Relaxed structures from a DFT study of the reaction SiHCl3(g) → SiHCl2* + Cl* (dissociative adsorption; the two halves go to the two atoms of one dimer) at whichever two nearby dimer atoms give the lowest path (bare Si and bare Si) on clean Si(001)-2×1, strained by +3.0% in its plane

They can include metastable forms and reference structures, such as a clean host or a free molecule. Learned potentials proposed many of the starting structures, and made any amorphous part.

A slab (Cl3H33Si113), relaxed in r2SCAN+rVV10 with the first 64 atoms held:
149
Lattice="15.836 0 0 0 15.836 0 0 0 27.5" pbc="T T F"
H 1.98 0.826 6
H 5.939 0.826 6
H 9.898 0.826 6
H 13.857 0.826 6
H 1.98 3.134 6
H 5.939 3.134 6
H 9.898 3.134 6
H 13.857 3.134 6
H 1.98 4.785 6
H 5.939 4.785 6
H 9.898 4.785 6
H 13.857 4.785 6
H 1.98 7.093 6
H 5.939 7.093 6
H 9.898 7.093 6
H 13.857 7.093 6
H 1.98 8.743 6
H 5.939 8.743 6
H 9.898 8.743 6
H 13.857 8.743 6
H 1.98 11.052 6
H 5.939 11.052 6
H 9.898 11.052 6
H 13.857 11.052 6
H 1.98 12.703 6
H 5.939 12.703 6
H 9.898 12.703 6
H 13.857 12.703 6
H 1.98 15.011 6
H 5.939 15.011 6
H 9.898 15.011 6
H 13.857 15.011 6
Si 1.98 1.98 6.942
Si 5.939 1.98 6.942
Si 9.898 1.98 6.942
Si 13.857 1.98 6.942
Si 1.98 5.939 6.942
Si 5.939 5.939 6.942
Si 9.898 5.939 6.942
Si 13.857 5.939 6.942
Si 1.98 9.898 6.942
Si 5.939 9.898 6.942
Si 9.898 9.898 6.942
Si 13.857 9.898 6.942
Si 1.98 13.857 6.942
Si 5.939 13.857 6.942
Si 9.898 13.857 6.942
Si 13.857 13.857 6.942
Si 0 1.98 8.273
Si 3.959 1.98 8.273
Si 7.918 1.98 8.273
Si 11.877 1.98 8.273
Si 0 5.939 8.273
Si 3.959 5.939 8.273
Si 7.918 5.939 8.273
Si 11.877 5.939 8.273
Si 0 9.898 8.273
Si 3.959 9.898 8.273
Si 7.918 9.898 8.273
Si 11.877 9.898 8.273
Si 0 13.857 8.273
Si 3.959 13.857 8.273
Si 7.918 13.857 8.273
Si 11.877 13.857 8.273
Si 4.02 0 9.597
Si 7.904 0 9.602
Si 11.937 -0.001 9.598
Si 15.823 0 9.602
Si 3.972 3.959 9.603
Si 7.857 3.96 9.599
Si 11.889 3.96 9.604
Si 15.774 3.96 9.599
Si 4.019 7.918 9.596
Si 7.905 7.918 9.602
Si 11.941 7.917 9.595
Si 15.823 7.919 9.602
Si 3.972 11.877 9.602
Si 7.858 11.876 9.598
Si 11.892 11.878 9.601
Si 15.774 11.876 9.598
Si 2.014 0 10.822
Si 9.931 -0.001 10.822
Si 1.945 3.961 10.823
Si 9.863 3.965 10.826
Si 2.014 7.92 10.821
Si 9.935 7.919 10.816
Si 1.944 11.876 10.822
Si 9.866 11.876 10.82
Si 5.966 -0.001 11.036
Si 13.884 -0.002 11.034
Si 5.91 3.96 11.037
Si 13.828 3.962 11.038
Si 5.964 7.917 11.033
Si 13.885 7.919 11.035
Si 5.91 11.875 11.034
Si 13.828 11.874 11.037
Si 1.981 1.98 12.107
Si 9.898 1.98 12.105
Si 1.979 5.942 12.106
Si 9.903 5.945 12.11
Si 1.98 9.897 12.109
Si 9.907 9.899 12.098
Si 1.979 13.857 12.106
Si 9.896 13.855 12.107
Si 5.936 1.979 12.421
Si 13.86 1.978 12.419
Si 5.934 5.941 12.424
Si 13.851 5.944 12.425
Si 5.937 9.894 12.417
Si 13.849 9.894 12.426
Si 5.938 13.854 12.423
Si 13.857 13.854 12.422
Si 3.83 1.881 13.627
Si 11.753 1.883 13.616
Si 0.129 2.076 13.624
Si 8.045 2.07 13.618
Si 0.125 5.846 13.621
Si 8.047 5.849 13.616
Si 3.826 6.045 13.627
Si 11.746 6.062 13.636
Si 3.832 9.796 13.627
Si 11.742 9.779 13.636
Si 0.124 9.995 13.624
Si 8.057 9.985 13.594
Si 8.045 13.744 13.627
Si 0.129 13.758 13.624
Si 11.748 13.942 13.621
Si 3.83 13.955 13.624
Si 1.012 -0.001 14.334
Si 2.953 3.963 14.334
Si 10.887 3.971 14.316
Si 1.01 7.921 14.332
Si 2.951 11.875 14.334
Si 10.865 11.859 14.33
Si 8.92 15.826 14.332
Si 8.916 7.92 14.382
Si 8.666 3.958 14.946
Si 3.236 -0.001 14.986
Si 0.728 3.962 14.97
Si 3.234 7.921 14.994
Si 0.726 11.876 14.978
Si 8.638 11.855 14.979
Si 11.144 15.833 14.955
Si 11.174 7.92 15.058
Cl 5.662 5.393 16.933
Cl 7.298 8.284 16.88
H 8.425 5.763 17.688
Si 7.143 6.459 17.819
Cl 6.685 6.792 19.761

A slab (Cl3H33Si113), relaxed in r2SCAN+rVV10 with the first 64 atoms held:
149
Lattice="15.836 0 0 0 15.836 0 0 0 27.5" pbc="T T F"
H 1.98 0.826 6
H 5.939 0.826 6
H 9.898 0.826 6
H 13.857 0.826 6
H 1.98 3.134 6
H 5.939 3.134 6
H 9.898 3.134 6
H 13.857 3.134 6
H 1.98 4.785 6
H 5.939 4.785 6
H 9.898 4.785 6
H 13.857 4.785 6
H 1.98 7.093 6
H 5.939 7.093 6
H 9.898 7.093 6
H 13.857 7.093 6
H 1.98 8.743 6
H 5.939 8.743 6
H 9.898 8.743 6
H 13.857 8.743 6
H 1.98 11.052 6
H 5.939 11.052 6
H 9.898 11.052 6
H 13.857 11.052 6
H 1.98 12.703 6
H 5.939 12.703 6
H 9.898 12.703 6
H 13.857 12.703 6
H 1.98 15.011 6
H 5.939 15.011 6
H 9.898 15.011 6
H 13.857 15.011 6
Si 1.98 1.98 6.942
Si 5.939 1.98 6.942
Si 9.898 1.98 6.942
Si 13.857 1.98 6.942
Si 1.98 5.939 6.942
Si 5.939 5.939 6.942
Si 9.898 5.939 6.942
Si 13.857 5.939 6.942
Si 1.98 9.898 6.942
Si 5.939 9.898 6.942
Si 9.898 9.898 6.942
Si 13.857 9.898 6.942
Si 1.98 13.857 6.942
Si 5.939 13.857 6.942
Si 9.898 13.857 6.942
Si 13.857 13.857 6.942
Si 0 1.98 8.273
Si 3.959 1.98 8.273
Si 7.918 1.98 8.273
Si 11.877 1.98 8.273
Si 0 5.939 8.273
Si 3.959 5.939 8.273
Si 7.918 5.939 8.273
Si 11.877 5.939 8.273
Si 0 9.898 8.273
Si 3.959 9.898 8.273
Si 7.918 9.898 8.273
Si 11.877 9.898 8.273
Si 0 13.857 8.273
Si 3.959 13.857 8.273
Si 7.918 13.857 8.273
Si 11.877 13.857 8.273
Si 4.008 -0.001 9.596
Si 15.824 0.001 9.602
Si 3.979 3.956 9.599
Si 7.872 3.956 9.595
Si 11.892 3.958 9.603
Si 15.79 3.959 9.601
Si 3.991 7.92 9.602
Si 7.902 7.921 9.603
Si 11.921 7.92 9.603
Si 15.817 7.92 9.602
Si 3.979 11.879 9.595
Si 7.874 11.88 9.59
Si 11.899 11.877 9.598
Si 15.789 11.875 9.598
Si 7.902 15.833 9.607
Si 11.919 15.834 9.6
Si 1.963 3.945 10.832
Si 9.871 3.957 10.834
Si 1.963 11.895 10.827
Si 9.878 11.879 10.823
Si 2.007 15.829 10.835
Si 9.92 -0.001 10.851
Si 1.987 7.94 10.854
Si 9.918 7.917 10.85
Si 5.954 0.004 11.022
Si 13.875 0.008 11.013
Si 5.923 3.944 11.019
Si 13.836 3.958 11.028
Si 5.948 7.912 11.011
Si 13.874 7.91 11.024
Si 5.927 11.891 11.01
Si 13.839 11.877 11.024
Si 1.984 1.972 12.123
Si 9.895 1.982 12.125
Si 1.953 5.939 12.109
Si 9.895 5.933 12.121
Si 1.971 9.927 12.133
Si 9.902 9.916 12.114
Si 9.901 13.838 12.119
Si 2.003 13.854 12.115
Si 5.944 1.973 12.418
Si 13.847 1.977 12.404
Si 5.967 5.927 12.385
Si 13.849 5.933 12.412
Si 5.937 9.901 12.367
Si 13.854 9.894 12.396
Si 5.907 13.866 12.4
Si 13.856 13.867 12.384
Si 3.849 1.841 13.636
Si 11.755 1.894 13.619
Si 0.109 2.044 13.607
Si 8.04 2.081 13.632
Si 8.043 5.825 13.629
Si 0.115 5.878 13.613
Si 3.869 5.916 13.57
Si 11.754 6.021 13.617
Si 11.771 9.799 13.612
Si 0.095 9.941 13.624
Si 8.015 9.91 13.581
Si 3.868 9.979 13.595
Si 0.104 13.794 13.595
Si 3.818 13.911 13.623
Si 8.006 13.851 13.582
Si 11.777 13.962 13.612
Si 8.949 0.033 14.319
Si 2.914 3.886 14.294
Si 10.868 3.957 14.306
Si 2.963 7.944 14.3
Si 8.939 7.881 14.31
Si 1.029 15.828 14.316
Si 11.068 11.882 14.372
Si 0.728 7.917 14.645
Si 8.71 11.883 14.715
Si 0.753 11.883 14.804
Si 3.166 11.926 14.761
Si 0.699 3.95 14.897
Si 11.177 0.008 14.982
Si 8.643 3.954 14.999
Si 11.165 7.911 14.97
Si 3.253 15.8 14.976
Cl 3.924 11.887 16.703
Si 8.335 11.86 17.014
H 6.932 11.72 17.453
Cl 9.388 10.273 17.787
Cl 9.065 13.615 17.791

A slab (Cl3H33Si113, net moment 2 μB), relaxed in r2SCAN+rVV10 with the first 64 atoms held:
149
Lattice="15.836 0 0 0 15.836 0 0 0 27.5" pbc="T T F"
H 1.98 0.826 6
H 5.939 0.826 6
H 9.898 0.826 6
H 13.857 0.826 6
H 1.98 3.134 6
H 5.939 3.134 6
H 9.898 3.134 6
H 13.857 3.134 6
H 1.98 4.785 6
H 5.939 4.785 6
H 9.898 4.785 6
H 13.857 4.785 6
H 1.98 7.093 6
H 5.939 7.093 6
H 9.898 7.093 6
H 13.857 7.093 6
H 1.98 8.743 6
H 5.939 8.743 6
H 9.898 8.743 6
H 13.857 8.743 6
H 1.98 11.052 6
H 5.939 11.052 6
H 9.898 11.052 6
H 13.857 11.052 6
H 1.98 12.703 6
H 5.939 12.703 6
H 9.898 12.703 6
H 13.857 12.703 6
H 1.98 15.011 6
H 5.939 15.011 6
H 9.898 15.011 6
H 13.857 15.011 6
Si 1.98 1.98 6.942
Si 5.939 1.98 6.942
Si 9.898 1.98 6.942
Si 13.857 1.98 6.942
Si 1.98 5.939 6.942
Si 5.939 5.939 6.942
Si 9.898 5.939 6.942
Si 13.857 5.939 6.942
Si 1.98 9.898 6.942
Si 5.939 9.898 6.942
Si 9.898 9.898 6.942
Si 13.857 9.898 6.942
Si 1.98 13.857 6.942
Si 5.939 13.857 6.942
Si 9.898 13.857 6.942
Si 13.857 13.857 6.942
Si 0 1.98 8.273
Si 3.959 1.98 8.273
Si 7.918 1.98 8.273
Si 11.877 1.98 8.273
Si 0 5.939 8.273
Si 3.959 5.939 8.273
Si 7.918 5.939 8.273
Si 11.877 5.939 8.273
Si 0 9.898 8.273
Si 3.959 9.898 8.273
Si 7.918 9.898 8.273
Si 11.877 9.898 8.273
Si 0 13.857 8.273
Si 3.959 13.857 8.273
Si 7.918 13.857 8.273
Si 11.877 13.857 8.273
Si 4.009 -0.001 9.598
Si 7.901 0 9.605
Si 11.919 -0.001 9.598
Si 15.822 0 9.603
Si 3.977 3.955 9.6
Si 7.867 3.956 9.592
Si 11.896 3.959 9.603
Si 15.79 3.959 9.601
Si 3.99 7.919 9.606
Si 7.9 7.918 9.603
Si 11.92 7.918 9.601
Si 15.814 7.919 9.604
Si 3.985 11.881 9.592
Si 7.879 11.879 9.594
Si 11.901 11.877 9.599
Si 15.79 11.876 9.597
Si 9.918 0.001 10.844
Si 1.962 3.946 10.834
Si 9.868 3.957 10.821
Si 9.916 7.917 10.845
Si 1.969 11.894 10.815
Si 9.884 11.878 10.829
Si 2.006 15.826 10.836
Si 1.983 7.936 10.859
Si 5.956 0.004 11.027
Si 13.872 0.007 11.015
Si 5.922 3.946 11.023
Si 13.84 3.961 11.032
Si 5.948 7.911 11.017
Si 13.869 7.911 11.025
Si 5.93 11.889 11.013
Si 13.843 11.874 11.027
Si 1.985 1.971 12.12
Si 9.891 1.986 12.116
Si 1.947 5.933 12.119
Si 9.891 5.929 12.112
Si 1.963 9.936 12.119
Si 9.912 9.906 12.117
Si 2.003 13.849 12.109
Si 9.911 13.849 12.116
Si 5.942 1.976 12.426
Si 13.852 1.977 12.406
Si 5.964 5.926 12.395
Si 13.86 5.936 12.419
Si 5.94 9.901 12.376
Si 13.851 9.89 12.402
Si 5.916 13.864 12.405
Si 13.842 13.867 12.387
Si 3.843 1.848 13.642
Si 11.755 1.896 13.616
Si 0.115 2.052 13.613
Si 8.044 2.087 13.637
Si 8.048 5.82 13.634
Si 0.124 5.907 13.632
Si 3.862 5.916 13.581
Si 11.755 6.015 13.611
Si 11.76 9.827 13.61
Si 0.107 9.881 13.608
Si 8.028 9.921 13.587
Si 3.855 9.963 13.589
Si 0.098 13.822 13.582
Si 8.023 13.84 13.585
Si 3.819 13.915 13.623
Si 11.759 13.932 13.61
Si 1.046 0.005 14.323
Si 8.95 0.032 14.328
Si 2.905 3.89 14.309
Si 10.861 3.956 14.324
Si 2.905 7.938 14.284
Si 8.939 7.884 14.322
Si 11.124 11.879 14.567
Si 0.779 11.87 14.705
Si 8.742 11.883 14.733
Si 0.693 7.91 14.785
Si 3.181 11.922 14.752
Si 11.176 0 14.945
Si 0.692 3.961 14.902
Si 11.164 7.916 14.927
Si 8.635 3.954 15.016
Si 3.264 15.802 14.989
Cl 3.86 11.878 16.72
Si 8.235 11.879 17.006
H 6.805 11.844 17.369
Cl 9.123 10.221 17.836
Cl 9.041 13.582 17.825

A slab (Cl3H33Si113), relaxed in r2SCAN+rVV10 with the first 64 atoms held:
149
Lattice="15.836 0 0 0 15.836 0 0 0 27.5" pbc="T T F"
H 1.98 0.826 6
H 5.939 0.826 6
H 9.898 0.826 6
H 13.857 0.826 6
H 1.98 3.134 6
H 5.939 3.134 6
H 9.898 3.134 6
H 13.857 3.134 6
H 1.98 4.785 6
H 5.939 4.785 6
H 9.898 4.785 6
H 13.857 4.785 6
H 1.98 7.093 6
H 5.939 7.093 6
H 9.898 7.093 6
H 13.857 7.093 6
H 1.98 8.743 6
H 5.939 8.743 6
H 9.898 8.743 6
H 13.857 8.743 6
H 1.98 11.052 6
H 5.939 11.052 6
H 9.898 11.052 6
H 13.857 11.052 6
H 1.98 12.703 6
H 5.939 12.703 6
H 9.898 12.703 6
H 13.857 12.703 6
H 1.98 15.011 6
H 5.939 15.011 6
H 9.898 15.011 6
H 13.857 15.011 6
Si 1.98 1.98 6.942
Si 5.939 1.98 6.942
Si 9.898 1.98 6.942
Si 13.857 1.98 6.942
Si 1.98 5.939 6.942
Si 5.939 5.939 6.942
Si 9.898 5.939 6.942
Si 13.857 5.939 6.942
Si 1.98 9.898 6.942
Si 5.939 9.898 6.942
Si 9.898 9.898 6.942
Si 13.857 9.898 6.942
Si 1.98 13.857 6.942
Si 5.939 13.857 6.942
Si 9.898 13.857 6.942
Si 13.857 13.857 6.942
Si 0 1.98 8.273
Si 3.959 1.98 8.273
Si 7.918 1.98 8.273
Si 11.877 1.98 8.273
Si 0 5.939 8.273
Si 3.959 5.939 8.273
Si 7.918 5.939 8.273
Si 11.877 5.939 8.273
Si 0 9.898 8.273
Si 3.959 9.898 8.273
Si 7.918 9.898 8.273
Si 11.877 9.898 8.273
Si 0 13.857 8.273
Si 3.959 13.857 8.273
Si 7.918 13.857 8.273
Si 11.877 13.857 8.273
Si 4.021 0 9.598
Si 7.905 0 9.602
Si 11.938 0 9.598
Si 15.824 0 9.602
Si 3.971 3.959 9.602
Si 7.857 3.96 9.598
Si 11.891 3.959 9.602
Si 15.774 3.96 9.598
Si 4.02 7.918 9.596
Si 7.905 7.918 9.602
Si 11.941 7.918 9.595
Si 15.823 7.917 9.601
Si 3.972 11.876 9.603
Si 7.858 11.876 9.599
Si 11.89 11.876 9.603
Si 15.775 11.876 9.597
Si 9.931 0.002 10.823
Si 1.944 3.959 10.822
Si 9.864 3.963 10.821
Si 2.014 7.915 10.819
Si 9.936 7.918 10.817
Si 1.944 11.874 10.822
Si 9.865 11.873 10.826
Si 2.015 15.834 10.822
Si 5.967 0.001 11.037
Si 13.886 0.002 11.034
Si 5.91 3.96 11.036
Si 13.828 3.962 11.037
Si 5.965 7.919 11.034
Si 13.886 7.917 11.034
Si 5.911 11.875 11.037
Si 13.829 11.874 11.037
Si 1.98 1.979 12.107
Si 9.896 1.983 12.107
Si 1.981 5.938 12.108
Si 9.904 5.941 12.103
Si 1.979 9.893 12.104
Si 9.903 9.893 12.11
Si 1.982 13.853 12.107
Si 9.9 13.856 12.107
Si 5.939 1.982 12.423
Si 13.858 1.982 12.421
Si 5.936 5.942 12.421
Si 13.85 5.941 12.426
Si 5.935 9.896 12.424
Si 13.853 9.892 12.423
Si 5.938 13.855 12.423
Si 13.862 13.858 12.419
Si 3.831 1.882 13.624
Si 11.749 1.892 13.621
Si 0.129 2.079 13.625
Si 8.046 2.09 13.627
Si 0.126 5.84 13.623
Si 8.053 5.848 13.605
Si 3.831 6.042 13.629
Si 11.743 6.056 13.636
Si 3.826 9.792 13.624
Si 11.749 9.775 13.634
Si 0.127 9.99 13.622
Si 8.049 9.982 13.616
Si 0.131 13.755 13.624
Si 8.047 13.761 13.624
Si 3.831 13.951 13.626
Si 11.756 13.955 13.616
Si 1.011 0 14.333
Si 8.924 0.008 14.332
Si 2.951 3.962 14.334
Si 10.867 3.975 14.332
Si 1.014 7.914 14.332
Si 2.952 11.871 14.334
Si 10.895 11.865 14.316
Si 8.923 7.914 14.37
Si 8.675 11.872 14.948
Si 3.235 -0.001 14.982
Si 11.148 0.004 14.961
Si 0.725 3.96 14.982
Si 8.639 3.976 14.984
Si 3.238 7.918 14.998
Si 0.726 11.871 14.978
Si 11.172 7.917 15.054
Cl 5.587 10.567 16.798
Cl 7.241 7.684 16.926
Si 6.963 9.5 17.844
H 8.245 10.207 17.869
Cl 6.279 9.167 19.719

A slab (Cl3H33Si113), relaxed in r2SCAN+rVV10 with the first 64 atoms held:
149
Lattice="15.836 0 0 0 15.836 0 0 0 27.5" pbc="T T F"
H 1.98 0.826 6
H 5.939 0.826 6
H 9.898 0.826 6
H 13.857 0.826 6
H 1.98 3.134 6
H 5.939 3.134 6
H 9.898 3.134 6
H 13.857 3.134 6
H 1.98 4.785 6
H 5.939 4.785 6
H 9.898 4.785 6
H 13.857 4.785 6
H 1.98 7.093 6
H 5.939 7.093 6
H 9.898 7.093 6
H 13.857 7.093 6
H 1.98 8.743 6
H 5.939 8.743 6
H 9.898 8.743 6
H 13.857 8.743 6
H 1.98 11.052 6
H 5.939 11.052 6
H 9.898 11.052 6
H 13.857 11.052 6
H 1.98 12.703 6
H 5.939 12.703 6
H 9.898 12.703 6
H 13.857 12.703 6
H 1.98 15.011 6
H 5.939 15.011 6
H 9.898 15.011 6
H 13.857 15.011 6
Si 1.98 1.98 6.942
Si 5.939 1.98 6.942
Si 9.898 1.98 6.942
Si 13.857 1.98 6.942
Si 1.98 5.939 6.942
Si 5.939 5.939 6.942
Si 9.898 5.939 6.942
Si 13.857 5.939 6.942
Si 1.98 9.898 6.942
Si 5.939 9.898 6.942
Si 9.898 9.898 6.942
Si 13.857 9.898 6.942
Si 1.98 13.857 6.942
Si 5.939 13.857 6.942
Si 9.898 13.857 6.942
Si 13.857 13.857 6.942
Si 0 1.98 8.273
Si 3.959 1.98 8.273
Si 7.918 1.98 8.273
Si 11.877 1.98 8.273
Si 0 5.939 8.273
Si 3.959 5.939 8.273
Si 7.918 5.939 8.273
Si 11.877 5.939 8.273
Si 0 9.898 8.273
Si 3.959 9.898 8.273
Si 7.918 9.898 8.273
Si 11.877 9.898 8.273
Si 0 13.857 8.273
Si 3.959 13.857 8.273
Si 7.918 13.857 8.273
Si 11.877 13.857 8.273
Si 3.985 0 9.605
Si 7.895 0.002 9.603
Si 11.914 0.001 9.601
Si 15.798 0.002 9.599
Si 3.978 3.962 9.602
Si 7.872 3.963 9.595
Si 11.9 3.958 9.607
Si 15.796 3.956 9.597
Si 3.999 7.918 9.597
Si 7.878 7.916 9.592
Si 11.919 7.917 9.59
Si 15.818 7.916 9.6
Si 3.994 11.874 9.594
Si 7.891 11.873 9.604
Si 11.908 11.877 9.606
Si 15.809 11.881 9.604
Si 1.968 -0.001 10.839
Si 9.91 0.011 10.842
Si 1.963 3.96 10.837
Si 9.875 3.971 10.832
Si 1.996 7.915 10.837
Si 9.899 7.906 10.801
Si 1.992 11.878 10.835
Si 9.899 11.861 10.851
Si 5.943 0.005 11.023
Si 13.857 0.005 11.035
Si 13.851 3.948 11.026
Si 5.926 3.971 11.02
Si 5.941 7.915 11.028
Si 13.868 7.915 11.012
Si 5.94 11.866 11.019
Si 13.861 11.887 11.029
Si 1.94 1.981 12.115
Si 9.895 1.994 12.125
Si 1.983 5.937 12.125
Si 9.871 5.949 12.091
Si 2.021 9.898 12.111
Si 9.914 9.864 12.098
Si 1.98 13.855 12.124
Si 9.934 13.858 12.127
Si 5.961 1.993 12.394
Si 13.873 1.981 12.43
Si 5.95 5.939 12.42
Si 13.873 5.935 12.387
Si 5.911 9.893 12.413
Si 13.845 9.894 12.386
Si 5.924 13.851 12.386
Si 13.848 13.863 12.424
Si 11.766 1.913 13.624
Si 0.139 1.981 13.646
Si 3.859 1.989 13.578
Si 8.04 2.117 13.643
Si 0.114 5.841 13.626
Si 8.062 5.881 13.617
Si 3.854 6.045 13.63
Si 11.765 5.974 13.556
Si 8.028 9.833 13.578
Si 0.105 9.894 13.578
Si 3.817 9.893 13.644
Si 11.75 9.922 13.593
Si 3.848 13.754 13.625
Si 8.018 13.865 13.59
Si 11.751 13.87 13.646
Si 0.11 13.954 13.625
Si 8.964 0.063 14.305
Si 2.9 4.008 14.304
Si 10.834 3.962 14.343
Si 1.068 7.878 14.299
Si 9.003 11.848 14.284
Si 1.061 11.914 14.301
Si 2.91 15.8 14.297
Si 11.108 7.926 14.725
Si 8.695 7.875 14.753
Si 11.208 11.873 14.843
Si 0.698 0.026 14.907
Si 0.686 3.934 14.913
Si 3.278 7.947 14.93
Si 3.275 11.847 14.916
Si 11.174 15.83 14.887
Si 8.609 4 14.994
Cl 8.047 7.919 16.731
Cl 14.028 8.015 16.7
Si 11.984 7.737 16.873
Cl 11.648 5.838 17.586
H 11.51 8.686 17.9

A slab (Cl3H33Si113), relaxed in r2SCAN+rVV10 with the first 64 atoms held:
149
Lattice="15.836 0 0 0 15.836 0 0 0 27.5" pbc="T T F"
H 1.98 0.826 6
H 5.939 0.826 6
H 9.898 0.826 6
H 13.857 0.826 6
H 1.98 3.134 6
H 5.939 3.134 6
H 9.898 3.134 6
H 13.857 3.134 6
H 1.98 4.785 6
H 5.939 4.785 6
H 9.898 4.785 6
H 13.857 4.785 6
H 1.98 7.093 6
H 5.939 7.093 6
H 9.898 7.093 6
H 13.857 7.093 6
H 1.98 8.743 6
H 5.939 8.743 6
H 9.898 8.743 6
H 13.857 8.743 6
H 1.98 11.052 6
H 5.939 11.052 6
H 9.898 11.052 6
H 13.857 11.052 6
H 1.98 12.703 6
H 5.939 12.703 6
H 9.898 12.703 6
H 13.857 12.703 6
H 1.98 15.011 6
H 5.939 15.011 6
H 9.898 15.011 6
H 13.857 15.011 6
Si 1.98 1.98 6.942
Si 5.939 1.98 6.942
Si 9.898 1.98 6.942
Si 13.857 1.98 6.942
Si 1.98 5.939 6.942
Si 5.939 5.939 6.942
Si 9.898 5.939 6.942
Si 13.857 5.939 6.942
Si 1.98 9.898 6.942
Si 5.939 9.898 6.942
Si 9.898 9.898 6.942
Si 13.857 9.898 6.942
Si 1.98 13.857 6.942
Si 5.939 13.857 6.942
Si 9.898 13.857 6.942
Si 13.857 13.857 6.942
Si 0 1.98 8.273
Si 3.959 1.98 8.273
Si 7.918 1.98 8.273
Si 11.877 1.98 8.273
Si 0 5.939 8.273
Si 3.959 5.939 8.273
Si 7.918 5.939 8.273
Si 11.877 5.939 8.273
Si 0 9.898 8.273
Si 3.959 9.898 8.273
Si 7.918 9.898 8.273
Si 11.877 9.898 8.273
Si 0 13.857 8.273
Si 3.959 13.857 8.273
Si 7.918 13.857 8.273
Si 11.877 13.857 8.273
Si 11.915 0.002 9.598
Si 15.814 0.003 9.603
Si 3.978 3.957 9.602
Si 7.891 3.959 9.601
Si 11.907 3.962 9.608
Si 15.794 3.96 9.6
Si 3.981 7.924 9.604
Si 7.877 7.923 9.589
Si 11.919 7.916 9.592
Si 15.803 7.915 9.595
Si 3.995 11.878 9.598
Si 7.873 11.876 9.596
Si 11.899 11.875 9.605
Si 15.812 11.876 9.602
Si 4.002 15.831 9.599
Si 7.896 15.831 9.604
Si 1.996 0.001 10.837
Si 1.962 3.958 10.839
Si 1.967 7.922 10.842
Si 9.898 7.931 10.797
Si 1.991 11.876 10.839
Si 9.875 11.864 10.833
Si 9.911 15.822 10.839
Si 9.895 3.973 10.852
Si 13.865 0.011 11.023
Si 5.935 3.955 11.011
Si 13.854 3.963 11.038
Si 5.934 7.938 11.02
Si 13.862 7.906 11.022
Si 5.935 11.88 11.03
Si 13.858 11.875 11.017
Si 5.95 15.815 11.031
Si 1.979 1.979 12.125
Si 9.933 1.975 12.122
Si 1.939 5.94 12.117
Si 9.917 5.972 12.095
Si 1.983 9.899 12.133
Si 9.874 9.883 12.089
Si 9.889 13.843 12.123
Si 2.022 13.856 12.112
Si 5.923 1.971 12.386
Si 13.848 1.981 12.423
Si 5.946 5.945 12.369
Si 13.876 5.941 12.427
Si 5.957 9.909 12.422
Si 13.87 9.892 12.388
Si 5.929 13.843 12.441
Si 13.843 13.859 12.383
Si 3.848 1.872 13.629
Si 8.018 1.957 13.583
Si 11.751 1.962 13.642
Si 0.108 2.082 13.629
Si 0.138 5.938 13.648
Si 3.859 5.939 13.575
Si 11.754 5.921 13.585
Si 8.037 6.007 13.58
Si 0.107 9.8 13.634
Si 11.763 9.855 13.554
Si 3.861 10.008 13.63
Si 8.072 9.955 13.621
Si 8.035 13.721 13.647
Si 0.103 13.862 13.578
Si 3.819 13.855 13.646
Si 11.76 13.934 13.615
Si 1.065 0.045 14.3
Si 2.903 3.916 14.295
Si 8.991 3.979 14.269
Si 2.913 7.967 14.291
Si 1.055 11.841 14.305
Si 10.845 11.877 14.322
Si 8.976 15.765 14.306
Si 11.125 7.908 14.745
Si 11.192 3.966 14.81
Si 8.703 7.963 14.765
Si 11.187 0.008 14.904
Si 0.691 3.987 14.919
Si 0.706 7.89 14.901
Si 3.267 11.908 14.92
Si 3.277 15.804 14.927
Si 8.629 11.839 14.99
Cl 8.012 7.913 16.728
Cl 13.551 6.482 16.94
Si 12.151 7.99 16.853
Cl 13.155 9.787 17.025
H 11.29 7.865 18.045
